Relaxed structures from a DFT study of these cases:
- MoCl5 adsorbed on a full inhibitor layer of butylphosphonic acid (bound by BuPO3H2 → PC4H10O3* + ½ H2; 5.4 per nm²) on bare Cu(111)
- the reaction MoCl5 → MoCl4* + Cl* at a full inhibitor layer of butylphosphonic acid (bound by BuPO3H2 → PC4H10O3* + ½ H2; 5.4 per nm²) on bare Cu(111)
- the reaction [C4H9O3P]H* + MoCl5 → [C4H9O3P]MoCl4* + HCl at a full inhibitor layer of butylphosphonic acid (bound by BuPO3H2 → PC4H10O3* + ½ H2; 5.4 per nm²) on bare Cu(111)
- MoCl5 adsorbed on a full inhibitor layer of butylphosphonic acid (bound by BuPO3H2 → PC4H10O3* + ½ H2; 5.4 per nm²), less one molecule per cell, on bare Cu(111)
- the reaction [C4H10O3P]* + MoCl5 → Cl* + [C4H10O3P]MoCl4* at a full inhibitor layer of butylphosphonic acid (bound by BuPO3H2 → PC4H10O3* + ½ H2; 5.4 per nm²), less one molecule per cell, on bare Cu(111)
- the reaction MoCl5 → MoCl4* + Cl* at a full inhibitor layer of butylphosphonic acid (bound by BuPO3H2 → PC4H10O3* + ½ H2; 5.4 per nm²), less one molecule per cell, on bare Cu(111)

They can include metastable forms and reference structures, such as a clean host or a free molecule. Learned potentials proposed many of the starting structures, and made any amorphous part.

A slab (C32Cl5Cu108H80MoO24P8, net moment 1.9 μB), relaxed in r2SCAN+rVV10 with the first 54 atoms held:
258
Lattice="13.0813 0 0 -6.5407 11.3288 0 0 0 32.5" pbc="T T F"
Cu 2.907 0 6
Cu 7.267 0 6
Cu 11.628 0 6
Cu 0.727 1.259 6
Cu 5.087 1.259 6
Cu 9.448 1.259 6
Cu -1.454 2.518 6
Cu 2.907 2.518 6
Cu 7.267 2.518 6
Cu 0.727 3.776 6
Cu 5.087 3.776 6
Cu 9.448 3.776 6
Cu -1.454 5.035 6
Cu 2.907 5.035 6
Cu 7.267 5.035 6
Cu -3.634 6.294 6
Cu 0.727 6.294 6
Cu 5.087 6.294 6
Cu -1.454 7.553 6
Cu 2.907 7.553 6
Cu 7.267 7.553 6
Cu -3.634 8.811 6
Cu 0.727 8.811 6
Cu 5.087 8.811 6
Cu -5.814 10.07 6
Cu -1.453 10.07 6
Cu 2.907 10.07 6
Cu 1.454 0 8.056
Cu 5.814 0 8.056
Cu 10.174 0 8.056
Cu -0.727 1.259 8.056
Cu 3.634 1.259 8.056
Cu 7.994 1.259 8.056
Cu 1.454 2.518 8.056
Cu 5.814 2.518 8.056
Cu 10.174 2.518 8.056
Cu -0.727 3.776 8.056
Cu 3.634 3.776 8.056
Cu 7.994 3.776 8.056
Cu -2.907 5.035 8.056
Cu 1.454 5.035 8.056
Cu 5.814 5.035 8.056
Cu -0.727 6.294 8.056
Cu 3.634 6.294 8.056
Cu 7.994 6.294 8.056
Cu -2.907 7.553 8.056
Cu 1.454 7.553 8.056
Cu 5.814 7.553 8.056
Cu -5.087 8.811 8.056
Cu -0.727 8.811 8.056
Cu 3.634 8.811 8.056
Cu -2.907 10.07 8.056
Cu 1.454 10.07 8.056
Cu 5.814 10.07 8.056
Cu 8.717 0.006 10.081
Cu 2.198 1.249 10.112
Cu 10.906 1.249 10.128
Cu 6.537 1.267 10.097
Cu -0.026 2.505 10.077
Cu 4.34 2.515 10.144
Cu 8.692 2.512 10.128
Cu 2.179 3.734 10.106
Cu 6.522 3.759 10.114
Cu 10.891 3.759 10.12
Cu -0.008 5.027 10.117
Cu 4.379 5.026 10.122
Cu 8.703 5.018 10.091
Cu -2.186 6.281 10.099
Cu 2.172 6.278 10.117
Cu 6.527 6.286 10.142
Cu -0.007 7.504 10.09
Cu 4.355 7.513 10.113
Cu 8.708 7.553 10.109
Cu -2.184 8.798 10.121
Cu 2.172 8.78 10.092
Cu 6.526 8.776 10.14
Cu -4.367 10.049 10.136
Cu 4.355 10.049 10.095
Cu 0.001 10.055 10.069
Cu -2.198 11.314 10.084
Cu 6.526 11.291 10.096
Cu 0.736 1.262 11.998
Cu 0.696 8.752 12.049
Cu 2.834 10.049 12.04
Cu 7.295 0.017 12.082
Cu 5.032 1.289 12.085
Cu 9.422 1.33 12.112
Cu 0.762 3.748 12.084
Cu -1.454 5.034 12.13
Cu 2.935 4.972 12.089
Cu 7.28 5.001 12.131
Cu 9.441 6.246 12.083
Cu -1.476 7.491 12.122
Cu 2.893 7.484 12.145
Cu 5.056 8.761 12.123
Cu 7.252 9.976 12.131
Cu -1.475 10.061 12.09
Cu 5.062 11.291 12.131
Cu -1.444 2.535 12.17
Cu 7.237 2.536 12.223
Cu 5.09 3.757 12.201
Cu 9.417 3.794 12.15
Cu 0.805 6.197 12.216
Cu 5.102 6.202 12.232
Cu 7.287 7.486 12.188
Cu -3.601 8.773 12.188
Cu -3.644 11.296 12.153
Cu 2.92 2.54 12.341
O -0.474 8.202 13.693
Cl 5.831 0.079 13.818
O 3.826 8.258 13.758
O 0.571 1.22 13.856
O 2.27 10.478 13.909
O 6.467 3.268 14.016
O 4.758 11.022 14.046
O -1.409 5.228 14.054
O 7.69 7.243 14.071
O 7.209 9.983 14.133
O -1.517 2.72 14.176
O 9.504 1.418 14.297
O 5.092 6.197 14.286
O 1.185 6.395 14.269
O -3.273 8.485 14.33
H 10.301 2.07 14.397
O -3.883 11.312 14.414
O 3.178 2.384 14.532
P 1.081 0.033 14.637
H 3.033 0.931 14.561
P 3.385 11.263 14.627
H 1.683 9.41 14.668
O 8.762 3.771 14.8
H 0.873 4.887 14.827
P 0.397 7.594 14.823
H 6.261 9.041 14.805
P -1.073 4.001 14.882
P 4.59 7.522 14.885
H -2.823 9.157 14.884
H 9.008 4.751 15.002
H 4.438 5.004 14.984
P -4.24 7.388 15.049
O 0.502 3.982 15.056
P 7.328 3.292 15.309
O -3.518 6.1 15.261
O 1.321 8.726 15.328
O 5.69 8.476 15.421
O 3.838 4.536 15.65
P 3.613 3.02 15.841
H 6.76 5.529 15.874
H 12.508 0.418 16.131
O 7.388 1.962 16.059
H -1.267 6.506 16.162
C 0.509 0.462 16.286
H 0.742 1.529 16.313
H 2.933 6.501 16.268
C -0.515 7.275 16.314
O 4.883 2.335 16.382
H 10.433 3.255 16.444
C 3.644 7.315 16.389
H 4.191 10.096 16.423
Cl -1.973 10.62 16.414
C 3.391 10.843 16.363
C -1.85 3.999 16.508
C 6.866 4.606 16.451
H -1.044 8.223 16.464
H 3.061 8.229 16.462
H -4.95 9.121 16.478
H 2.446 10.326 16.545
H -2.369 4.954 16.589
C 8.387 8.077 16.642
H 5.884 4.365 16.849
H 7.454 7.577 16.916
H 1.535 3.352 16.981
H 10.951 1.199 17.315
C 2.524 2.989 17.251
H 8.694 5.378 17.295
C 10.105 0.53 17.495
Mo 5.882 1.041 17.492
H 2.465 1.941 17.55
H 0.906 6.085 17.47
C 0.383 7.047 17.538
H -2.775 8.531 17.523
H 9.21 1.151 17.566
C 7.866 4.747 17.61
H 1.15 7.82 17.558
H 5.322 7.881 17.618
H -4.56 10.969 17.639
C -5.643 11.123 17.598
H -0.518 2.796 17.724
H 4.941 6.17 17.689
C 4.496 7.165 17.65
H 6.961 10.142 17.663
C -1.028 3.759 17.767
C -3.66 7.947 17.771
H 8.292 3.774 17.852
H -0.251 4.518 17.871
H -3.335 6.908 17.866
H 3.104 4.863 18.14
Cl 0.586 10.487 18.12
C 3.127 3.805 18.407
H 4.179 3.536 18.543
H 12.475 0.862 18.688
H 6.907 6.358 18.664
H 4.714 10.507 18.718
C 0.452 0.632 18.796
H 0.965 1.592 18.772
H -1.19 6.365 18.845
C -0.428 7.15 18.821
H -0.967 8.098 18.786
H 3.119 8.352 18.779
H 2.984 10.295 18.806
C 3.765 11.053 18.784
H 10.393 2.984 18.886
H -2.557 4.716 18.914
C 7.207 5.326 18.859
C 3.69 7.43 18.914
C -1.964 3.8 18.973
H -4.526 9.484 18.97
Cl 4.231 0.698 19.146
H 6.28 4.777 19.055
H 2.946 6.644 19.056
C -4.204 8.457 19.104
Cl 6.95 2.185 19.181
H 7.984 7.891 19.382
C 2.405 3.583 19.731
H 1.377 3.949 19.653
H 2.346 2.51 19.926
H 9.008 5.832 19.963
H 5.291 8.364 20.033
C 10.225 0.504 20.085
C 8.081 5.275 20.102
C 0.406 7.114 20.091
H 1.092 7.964 20.125
H -2.383 9.141 20.057
H 9.266 1.019 20.162
H 11.017 1.246 20.18
H 1 6.2 20.165
C 4.564 7.555 20.153
C -3.2 8.443 20.249
H 6.718 10.353 20.236
C -5.853 11.317 20.154
C -1.269 3.741 20.324
H 5.121 6.636 20.345
H -4.79 11.153 20.338
H -0.614 2.872 20.405
H 8.345 4.246 20.352
H -2.77 7.453 20.414
H -0.658 4.629 20.492
H 3.177 5.325 20.787
C 3.118 4.243 20.902
H 3.77 11.154 20.936
H 0.307 0.63 20.951
H 4.137 3.857 20.99
H 7.566 5.71 20.962
H -0.232 7.169 20.976
H 3.966 7.774 21.041
H -2.001 3.684 21.132
H -3.684 8.751 21.179
H 2.601 4.038 21.841

A slab (C28Cl5Cu108H70MoO21P7, net moment 1.7 μB), relaxed in r2SCAN+rVV10 with the first 54 atoms held:
240
Lattice="13.0813 0 0 -6.5407 11.3288 0 0 0 30" pbc="T T F"
Cu 2.907 0 6
Cu 7.267 0 6
Cu 11.628 0 6
Cu 0.727 1.259 6
Cu 5.087 1.259 6
Cu 9.448 1.259 6
Cu -1.454 2.518 6
Cu 2.907 2.518 6
Cu 7.267 2.518 6
Cu 0.727 3.776 6
Cu 5.087 3.776 6
Cu 9.448 3.776 6
Cu -1.454 5.035 6
Cu 2.907 5.035 6
Cu 7.267 5.035 6
Cu -3.634 6.294 6
Cu 0.727 6.294 6
Cu 5.087 6.294 6
Cu -1.454 7.553 6
Cu 2.907 7.553 6
Cu 7.267 7.553 6
Cu -3.634 8.811 6
Cu 0.727 8.811 6
Cu 5.087 8.811 6
Cu -5.814 10.07 6
Cu -1.453 10.07 6
Cu 2.907 10.07 6
Cu 1.454 0 8.056
Cu 5.814 0 8.056
Cu 10.174 0 8.056
Cu -0.727 1.259 8.056
Cu 3.634 1.259 8.056
Cu 7.994 1.259 8.056
Cu 1.454 2.518 8.056
Cu 5.814 2.518 8.056
Cu 10.174 2.518 8.056
Cu -0.727 3.776 8.056
Cu 3.634 3.776 8.056
Cu 7.994 3.776 8.056
Cu -2.907 5.035 8.056
Cu 1.454 5.035 8.056
Cu 5.814 5.035 8.056
Cu -0.727 6.294 8.056
Cu 3.634 6.294 8.056
Cu 7.994 6.294 8.056
Cu -2.907 7.553 8.056
Cu 1.454 7.553 8.056
Cu 5.814 7.553 8.056
Cu -5.087 8.811 8.056
Cu -0.727 8.811 8.056
Cu 3.634 8.811 8.056
Cu -2.907 10.07 8.056
Cu 1.454 10.07 8.056
Cu 5.814 10.07 8.056
Cu 4.341 0.001 10.082
Cu 6.537 1.239 10.089
Cu 10.91 1.229 10.097
Cu 0.006 2.51 10.093
Cu 4.334 2.511 10.077
Cu 8.726 2.487 10.13
Cu 6.54 3.763 10.091
Cu 10.889 3.755 10.11
Cu 0.008 5.024 10.107
Cu 4.337 5.03 10.122
Cu 8.715 4.988 10.087
Cu -2.189 6.282 10.111
Cu 2.158 6.286 10.109
Cu 6.517 6.263 10.101
Cu -0.03 7.538 10.095
Cu 4.37 7.532 10.118
Cu 8.704 7.524 10.074
Cu -2.193 8.794 10.078
Cu 2.192 8.813 10.099
Cu 6.518 8.81 10.135
Cu -4.372 10.046 10.132
Cu -0.015 10.069 10.085
Cu 4.365 10.065 10.143
Cu 2.165 11.309 10.099
Cu 6.548 11.301 10.109
Cu 2.187 1.238 10.155
Cu 2.164 3.754 10.154
Cu -1.46 10.069 12.05
Cu 5.058 1.231 12.058
Cu 9.465 1.215 12.116
Cu 0.773 1.255 12.103
Cu 7.291 2.493 12.109
Cu 11.625 2.506 12.093
Cu 5.071 3.779 12.062
Cu -1.474 5.014 12.1
Cu 7.258 4.988 12.117
Cu 9.443 6.224 12.065
Cu 0.698 6.357 12.133
Cu 7.239 7.524 12.071
Cu 2.883 7.559 12.1
Cu -3.66 8.718 12.099
Cu 0.717 8.823 12.066
Cu 0.684 11.306 12.141
Cu 2.899 2.519 12.219
Cu 9.477 3.674 12.211
Cu 0.688 3.766 12.17
Cu 2.872 5.054 12.153
Cu 5.071 6.246 12.194
Cu -1.473 7.555 12.165
Cu 5.072 8.789 12.188
Cu 2.89 10.038 12.158
Cu 7.3 9.996 12.212
Cu -3.628 11.28 12.187
Cu 5.139 11.313 12.153
O 5.64 2.407 13.639
O 8.276 5.859 13.733
O 9.677 0.018 13.812
O -0.341 0.979 13.769
O -2.58 8.076 13.948
O -2.597 10.61 13.921
O 0.163 3.949 14.09
O 0.401 6.519 14.08
O 4.482 8.64 14.087
O 5.12 6.188 14.217
O -5.722 10.128 14.246
O 0.642 11.311 14.174
O 9.276 3.604 14.302
O 3.243 2.566 14.384
O 2.357 5.073 14.615
H 2.645 4.124 14.679
P 0.757 5.196 14.736
H -2.591 6.64 14.696
P -2.26 9.365 14.748
H -0.216 10.175 14.703
P 9.03 5.029 14.797
P 0.357 0.133 14.858
P 8.55 0.131 14.857
P 4.711 2.651 14.851
H 5.028 4.916 14.895
H 6.891 8.788 14.934
H 2.159 1.483 14.971
O -2.65 5.705 15.046
P 5.097 7.543 14.953
H 8.92 2.312 15.075
O -0.729 9.38 15.069
O 6.578 7.917 15.327
O 1.551 0.907 15.508
O 5.021 4.043 15.454
O 8.666 1.492 15.614
H 1.884 9.259 15.656
H 4.843 10.903 15.715
H 4.792 0.541 15.891
H 7.126 4.631 16.088
C 2.148 10.213 16.124
C 5.09 1.546 16.195
H 3.131 7.244 16.199
H -4.076 8.809 16.17
C 5.784 11.164 16.206
H 6.184 1.551 16.259
C 8.102 5.075 16.312
C -3.079 9.23 16.339
H 3.199 10.15 16.405
H -0.717 5.12 16.547
C 0.365 5.274 16.477
H 7.916 6.139 16.505
C 4.177 7.411 16.481
H 11.899 1.918 16.667
H 6.135 10.277 16.745
H 0.562 6.302 16.803
H -1.971 7.414 16.772
H -3.23 10.229 16.759
H 1 3.259 16.948
H 4.243 8.407 16.932
H 4.488 5.372 17.134
H 0.239 10.499 17.107
C 12.163 0.992 17.194
H 8.901 3.339 17.341
C 1.121 4.273 17.347
H 2.195 4.496 17.316
C -2.25 8.342 17.284
C 1.3 10.479 17.37
H 3.391 1.866 17.512
C 4.483 1.941 17.546
C 8.723 4.402 17.537
C 4.644 6.384 17.511
H -1.308 8.85 17.512
H 0.046 1.164 17.681
H 5.715 6.509 17.687
H 8.086 0.14 17.766
H 10.124 0.692 17.796
H 4.722 2.989 17.755
H 9.697 4.852 17.759
H 1.238 8.448 18.08
C 11.117 0.663 18.255
H -3.92 7.502 18.357
C 1.55 9.434 18.45
H 4.676 0.036 18.536
H 6.803 4.171 18.464
H 6.129 1.016 18.562
C -2.966 7.99 18.58
H 2.628 9.365 18.635
H 4.741 10.966 18.6
C 5.04 1.063 18.665
C 7.791 4.563 18.736
H 2.838 6.346 18.685
Cl 6.653 8.795 18.738
H -0.432 4.048 18.807
C 0.629 4.318 18.788
C 3.904 6.559 18.833
H 7.647 5.631 18.933
H -1.877 6.15 18.943
H 10.917 2.63 19.15
H 3.976 7.604 19.145
H -3.229 8.907 19.118
H 0.688 5.348 19.158
H 1.394 2.367 19.325
C 11.16 1.607 19.446
C -2.107 7.089 19.456
H 4.488 4.624 19.625
H -0.243 9.819 19.62
C 1.42 3.394 19.697
H 2.465 3.704 19.747
H -1.155 7.565 19.705
H 8.381 2.792 19.841
C 0.84 9.757 19.756
H -0.929 1.613 19.9
C 4.477 5.674 19.928
C 8.287 3.871 19.994
C 4.698 1.569 20.057
H 10.449 1.306 20.219
H 3.624 1.694 20.185
H 5.172 2.537 20.243
H 5.505 5.965 20.153
H 1.179 10.718 20.153
H 9.266 4.25 20.296
H -2.612 6.845 20.391
H 1.041 8.999 20.514
Cl -4.978 11.102 20.479
H 1.025 3.384 20.714
H 5.045 0.875 20.824
H 7.599 4.034 20.826
H 3.897 5.748 20.851
Mo 6.767 9.376 21.086
Cl 4.509 9.558 21.091
Cl 7.733 7.379 21.485
Cl 6.86 9.996 23.316

A slab (C28Cl5Cu108H70MoO21P7, net moment 1.8 μB), relaxed in r2SCAN+rVV10 with the first 54 atoms held:
240
Lattice="13.0813 0 0 -6.5407 11.3288 0 0 0 30" pbc="T T F"
Cu 2.907 0 6
Cu 7.267 0 6
Cu 11.628 0 6
Cu 0.727 1.259 6
Cu 5.087 1.259 6
Cu 9.448 1.259 6
Cu -1.454 2.518 6
Cu 2.907 2.518 6
Cu 7.267 2.518 6
Cu 0.727 3.776 6
Cu 5.087 3.776 6
Cu 9.448 3.776 6
Cu -1.454 5.035 6
Cu 2.907 5.035 6
Cu 7.267 5.035 6
Cu -3.634 6.294 6
Cu 0.727 6.294 6
Cu 5.087 6.294 6
Cu -1.454 7.553 6
Cu 2.907 7.553 6
Cu 7.267 7.553 6
Cu -3.634 8.811 6
Cu 0.727 8.811 6
Cu 5.087 8.811 6
Cu -5.814 10.07 6
Cu -1.453 10.07 6
Cu 2.907 10.07 6
Cu 1.454 0 8.056
Cu 5.814 0 8.056
Cu 10.174 0 8.056
Cu -0.727 1.259 8.056
Cu 3.634 1.259 8.056
Cu 7.994 1.259 8.056
Cu 1.454 2.518 8.056
Cu 5.814 2.518 8.056
Cu 10.174 2.518 8.056
Cu -0.727 3.776 8.056
Cu 3.634 3.776 8.056
Cu 7.994 3.776 8.056
Cu -2.907 5.035 8.056
Cu 1.454 5.035 8.056
Cu 5.814 5.035 8.056
Cu -0.727 6.294 8.056
Cu 3.634 6.294 8.056
Cu 7.994 6.294 8.056
Cu -2.907 7.553 8.056
Cu 1.454 7.553 8.056
Cu 5.814 7.553 8.056
Cu -5.087 8.811 8.056
Cu -0.727 8.811 8.056
Cu 3.634 8.811 8.056
Cu -2.907 10.07 8.056
Cu 1.454 10.07 8.056
Cu 5.814 10.07 8.056
Cu 4.345 0 10.083
Cu 2.193 1.243 10.147
Cu 6.54 1.237 10.093
Cu 10.905 1.237 10.099
Cu 0.003 2.518 10.092
Cu 4.338 2.511 10.075
Cu 8.724 2.485 10.133
Cu 6.545 3.763 10.09
Cu 10.892 3.755 10.116
Cu 0.009 5.027 10.112
Cu 4.338 5.03 10.116
Cu 8.719 4.988 10.084
Cu -2.187 6.285 10.11
Cu 2.161 6.29 10.116
Cu 6.521 6.264 10.099
Cu -0.028 7.538 10.097
Cu 4.368 7.532 10.115
Cu 8.706 7.528 10.074
Cu -2.192 8.797 10.083
Cu 2.193 8.814 10.103
Cu 6.518 8.812 10.131
Cu -4.371 10.048 10.131
Cu -0.017 10.069 10.09
Cu 4.361 10.067 10.135
Cu 2.163 11.309 10.105
Cu 6.548 11.307 10.096
Cu 2.165 3.758 10.156
Cu 5.058 1.229 12.057
Cu 9.457 1.209 12.128
Cu 0.785 1.264 12.078
Cu 7.289 2.49 12.119
Cu 11.631 2.507 12.112
Cu 5.079 3.777 12.055
Cu -1.475 5.018 12.103
Cu 7.264 4.987 12.117
Cu 9.441 6.23 12.057
Cu 0.7 6.357 12.141
Cu 7.239 7.532 12.073
Cu 2.887 7.564 12.115
Cu -3.663 8.721 12.104
Cu 0.716 8.821 12.067
Cu -1.463 10.067 12.065
Cu 5.128 11.309 12.125
Cu 2.911 2.526 12.22
Cu 9.477 3.665 12.199
Cu 0.694 3.773 12.18
Cu 2.883 5.057 12.156
Cu 5.08 6.244 12.177
Cu -1.473 7.56 12.167
Cu 5.073 8.794 12.174
Cu 2.891 10.045 12.165
Cu 7.295 10.01 12.196
Cu -3.632 11.288 12.182
Cu 0.68 11.296 12.157
O 5.69 2.364 13.638
O -0.412 1.057 13.709
O 8.293 5.836 13.728
O 9.642 0.036 13.84
O -2.534 10.605 13.882
O -2.586 8.081 13.971
O 0.235 3.929 14.116
O 0.427 6.504 14.088
O 4.385 8.599 14.051
O 5.111 6.174 14.192
O -5.811 10.208 14.217
O 0.611 11.201 14.195
O 9.276 3.57 14.294
O 3.303 2.603 14.383
O 2.407 5.093 14.63
H -2.519 6.605 14.641
H 2.709 4.148 14.685
P 0.296 0.23 14.809
P 9.086 5.009 14.765
P 0.806 5.19 14.753
P -2.313 9.375 14.779
H -0.256 10.092 14.83
P 8.505 0.111 14.879
H 2.139 1.556 14.905
P 4.773 2.648 14.851
H 5.097 4.906 14.881
O -2.555 5.64 14.904
P 5.057 7.532 14.915
H 6.8 8.853 14.885
H 8.845 2.297 15.072
O 6.54 7.948 15.232
O -0.826 9.375 15.267
O 1.504 1 15.43
O 5.135 4.036 15.438
O 8.551 1.493 15.61
H 1.896 9.256 15.731
H 4.835 10.899 15.718
H 4.909 0.54 15.909
H -4.365 9.263 15.882
C 5.103 1.567 16.223
H 7.267 4.654 16.193
H 3.128 7.241 16.226
C -3.338 9.354 16.238
C 2.16 10.224 16.171
C 5.745 11.297 16.176
C 8.242 5.137 16.324
H 6.181 1.653 16.393
H 11.623 2.026 16.403
H 8.036 6.208 16.443
H 3.222 10.179 16.416
C 0.411 5.289 16.496
C 4.184 7.398 16.471
H -0.661 5.077 16.573
H -2.638 7.334 16.681
H -3.272 10.33 16.729
H 0.547 6.339 16.781
H 6.18 10.506 16.801
H 4.276 8.394 16.917
C 12.017 1.212 17.024
H 1.112 3.331 17.094
H 4.438 5.358 17.147
C -2.999 8.217 17.22
H 0.292 10.509 17.24
H 3.263 1.642 17.347
H 2.291 4.615 17.308
H -0.11 1.554 17.432
C 1.226 4.375 17.408
C 4.308 1.933 17.485
H 9.046 3.497 17.49
C 4.677 6.366 17.488
C 1.365 10.494 17.451
H 4.318 3.018 17.63
C 8.956 4.588 17.56
H 9.975 4.989 17.621
H 5.764 6.427 17.573
H -3.931 7.923 17.708
H 8.162 0.156 17.833
H 10.039 0.901 17.804
H -1.071 8.959 17.826
C 11.067 0.898 18.177
H 1.303 8.472 18.193
C -1.985 8.583 18.294
H 6.933 1.967 18.416
H 5.036 0.198 18.533
Cl 6.742 8.624 18.541
C 1.68 9.45 18.517
H 4.727 11.212 18.538
H -1.239 6.572 18.582
H 2.768 9.347 18.596
C 4.885 1.264 18.733
H 7.132 4.656 18.674
C 8.169 4.979 18.808
H 2.985 6.394 18.821
C 0.807 4.532 18.866
H 8.132 6.072 18.875
C 4.059 6.611 18.863
H -2.394 9.397 18.903
Cl 1.659 0.054 18.998
H 11 2.899 19.007
H -0.253 4.276 18.962
H 0.888 5.589 19.144
H 4.157 7.671 19.114
C 6.182 1.905 19.209
C -1.666 7.385 19.174
C 11.201 1.876 19.332
H 4.144 1.317 19.535
H 1.539 2.62 19.584
H 6 2.92 19.566
H 2.693 3.942 19.749
H 4.752 4.731 19.706
H -2.571 7.007 19.655
H -0.87 1.849 19.75
C 1.635 3.682 19.816
C 1.12 9.809 19.884
H 0.038 9.958 19.851
H 6.621 1.342 20.033
C 4.729 5.795 19.957
H -0.952 7.635 19.961
H 10.506 1.641 20.139
H 8.691 3.309 20.089
C 8.718 4.401 20.101
H 5.759 6.129 20.098
H 9.755 4.704 20.267
H 1.574 10.733 20.252
Mo 7.274 9.933 20.496
H 1.33 9.027 20.615
H 1.323 3.82 20.852
H 4.207 5.898 20.909
H 8.133 4.742 20.956
Cl 5.078 9.931 21.036
Cl -4.566 8.228 21.28
Cl 1.281 0.024 22.25
